Relaxed crystal structures

LuThNi10 (Pmmm), relaxed in r2SCAN:
{"group": "Pmmm", "cell": {"a": 3.933, "b": 4.844, "c": 8.394}, "sites": [["Lu", "1a", 0, 0, 0], ["Th", "1g", 0, 0.5, 0.5], ["Ni", "1d", 0.5, 0, 0.5], ["Ni", "1f", 0.5, 0.5, 0], ["Ni", "2q", 0, 0, 0.3291], ["Ni", "2r", 0, 0.5, 0.1632], ["Ni", "4v", 0.5, 0.2475, 0.2451]]}
